Relaxed surfaces of LaPtAuSn2 (P21/m)

Miller indices refer to the conventional cell with roughly a = 4.7 Å, b = 4.7 Å, c = 10.8 Å, beta = 90.9°. A slab's termination, or an adsorbate's site, needn't be the most stable one. Unless it was free, the lattice is the bulk crystal's, which may come from another functional.

A (001) slab (4 Au, 4 La, 4 Pt and 8 Sn atoms), relaxed in r2SCAN:
20
Lattice="6.5891 0 0 0.0209 6.5891 0 0 0 26.448" pbc="T T F"
Au 3.244 1.587 8.457
Au 3.252 4.912 8.456
Sn 1.23 3.254 9.212
Sn 5.307 6.537 9.205
La 4.806 3.245 10.616
La 1.713 6.546 10.627
Pt 1.619 3.249 11.87
Pt 4.915 6.542 11.862
Sn 3.257 1.599 13.237
Sn 6.546 1.604 13.211
Sn 3.267 4.898 13.232
Sn 6.556 4.894 13.216
Pt 4.908 3.25 14.586
Pt 1.615 6.543 14.578
La 1.521 3.246 15.821
La 5.017 6.546 15.832
Sn 4.516 3.255 17.243
Sn 2.004 6.538 17.236
Au 6.559 1.616 17.991
Au 6.571 4.88 17.992

A (001) slab (2 Au, 2 La, 2 Pt and 4 Sn atoms), relaxed in r2SCAN with the first 5 atoms held:
10
Lattice="4.6518 0 0 0 4.6666 0 0 0 25.0216" pbc="T T F"
Au 3.489 1.027 10.489
Au 1.163 3.64 10.503
Sn 3.489 3.351 11.98
La 1.163 1.083 13.172
Pt 3.489 3.447 14.584
La 3.489 3.483 8.322
Sn 1.163 1.219 8.744
Sn 3.489 1.109 15.977
Sn 1.163 3.437 15.987
Pt 1.163 1.104 17.168

A (100) slab (6 Au, 6 La, 6 Pt and 12 Sn atoms), relaxed in r2SCAN:
30
Lattice="4.6518 0 0 0 10.7948 0 0 0 27.5674" pbc="T T F"
Sn 3.489 9.508 7.537
Sn 1.163 5.551 7.709
Au 1.163 0.095 8.1
Pt 3.489 6.937 8.117
La 3.489 2.752 8.318
Au 3.489 0.004 10.073
Pt 1.163 4.104 10.126
La 1.163 8.194 10.145
Sn 3.489 5.459 10.269
Sn 1.163 1.502 10.523
Sn 3.489 9.337 12.42
Sn 1.163 5.381 12.544
Pt 3.489 6.728 12.621
Au 1.163 0.024 12.828
La 3.489 2.758 12.764
Au 3.489 0.088 14.739
La 1.163 8.149 14.803
Pt 1.163 4.179 14.946
Sn 3.489 5.526 15.023
Sn 1.163 1.57 15.148
Sn 3.489 9.405 17.044
Sn 1.163 5.448 17.299
La 3.489 2.713 17.422
Pt 3.489 6.803 17.442
Au 1.163 0.109 17.495
La 1.163 8.155 19.249
Au 3.489 0.017 19.467
Pt 1.163 3.97 19.45
Sn 3.489 5.357 19.859
Sn 1.163 1.399 20.03

A (110) slab (8 Au, 8 La, 8 Pt and 16 Sn atoms), relaxed in r2SCAN:
40
Lattice="6.5891 0 0 -0.092 10.7944 0 0 0 28.8119" pbc="T T F"
Sn -0.08 9.827 7.771
La 3.213 8.186 8.297
Pt -0.055 7.273 8.434
Sn 1.633 5.342 9.332
Sn 4.853 5.345 9.329
Au 1.782 10.721 9.534
Au 4.608 10.722 9.495
Sn 6.559 1.497 10.815
Pt 6.541 4.098 11.051
Pt 3.244 6.803 11.063
La 3.267 2.703 11.154
La -0.065 8.154 11.152
Sn 3.229 9.366 11.531
Sn 1.603 5.45 12.679
Sn 4.897 5.454 12.681
Au 1.454 0.128 12.769
Au 5.138 0.133 12.824
La 6.565 2.763 14.225
Sn 3.268 1.512 14.304
Pt 3.255 4.136 14.353
Pt -0.042 6.631 14.459
Sn -0.055 9.255 14.508
La 3.237 8.004 14.587
Au 1.759 10.638 16.043
Au 4.664 10.634 15.988
Sn 1.61 5.317 16.133
Sn 4.905 5.313 16.131
Sn 6.573 1.4 17.281
La 3.278 2.612 17.66
Pt -0.031 3.964 17.749
La -0.054 8.063 17.658
Pt 3.261 6.668 17.761
Sn 3.244 9.269 17.997
Au 1.431 0.046 19.278
Au 5.194 0.045 19.317
Sn 1.58 5.424 19.48
Sn 4.95 5.421 19.483
Pt 3.268 3.494 20.377
La 0 2.58 20.514
Sn 3.293 0.939 21.041

A (101) slab (6 Au, 6 La, 6 Pt and 12 Sn atoms), relaxed in r2SCAN with the first 10 atoms held:
30
Lattice="4.6518 0 0 0 11.8118 0 0 0 27.4172" pbc="T T F"
La 1.163 7.911 12.085
La 3.489 2.006 12.197
Sn 3.489 5.438 13.213
Au 1.163 11.389 13.338
Pt 1.163 4.232 13.728
Sn 3.489 9.922 13.673
Pt 3.489 7.58 14.818
Sn 1.163 1.89 14.873
Au 3.489 0.423 15.208
Sn 1.163 6.373 15.333
La 1.163 5.924 8.312
La 3.489 0.181 8.366
Sn 3.489 3.542 8.652
Au 1.163 9.539 8.981
Sn 3.489 8.11 9.187
Pt 1.163 2.297 9.309
Pt 3.489 5.701 10.502
Sn 1.163 0.023 10.641
Au 3.489 10.261 10.981
Sn 1.163 4.366 11.077
La 1.163 9.894 16.303
La 3.489 3.954 16.416
Sn 3.489 7.303 17.526
Au 1.163 1.736 17.678
Sn 3.489 0.197 17.955
Pt 1.163 6.184 17.971
Pt 3.489 9.559 18.801
Au 3.489 2.67 19.229
Sn 1.163 4.042 19.414
Sn 1.163 8.431 19.596

A (103) slab (8 Au, 8 La, 8 Pt and 16 Sn atoms), relaxed in r2SCAN with the first 20 atoms held:
40
Lattice="4.6518 0 0 0 17.7809 0 0 0 25.5499" pbc="T T F"
Sn 3.489 4.264 10.653
Au 1.163 13.253 10.741
Pt 3.489 6.913 11.034
Sn 1.163 16.018 10.978
La 1.163 9.6 11.309
La 3.489 0.764 11.408
Pt 1.163 3.451 11.683
Sn 3.489 12.127 11.739
Au 3.489 14.893 11.976
Sn 1.163 6.101 12.064
Sn 3.489 7.972 13.486
Au 1.163 16.961 13.574
Sn 1.163 1.946 13.811
Pt 3.489 10.621 13.867
La 1.163 13.308 14.142
La 3.489 4.472 14.241
Pt 1.163 7.16 14.516
Sn 3.489 15.835 14.572
Au 3.489 0.82 14.809
Sn 1.163 9.809 14.897
Sn 3.489 0.433 7.751
Sn 1.163 12.366 8.107
Pt 3.489 3.136 8.304
Au 1.163 9.523 8.305
La 1.163 5.769 8.712
Sn 3.489 8.201 8.675
La 3.489 14.804 8.781
Pt 1.163 17.421 8.811
Au 3.489 11.135 8.979
Sn 1.163 2.301 9.126
Sn 3.489 11.772 16.423
Au 1.163 2.937 16.571
Pt 3.489 14.432 16.739
La 3.489 8.303 16.838
La 1.163 17.049 16.769
Sn 1.163 5.871 16.875
Au 3.489 4.549 17.245
Pt 1.163 10.937 17.246
Sn 3.489 1.706 17.443
Sn 1.163 13.639 17.799
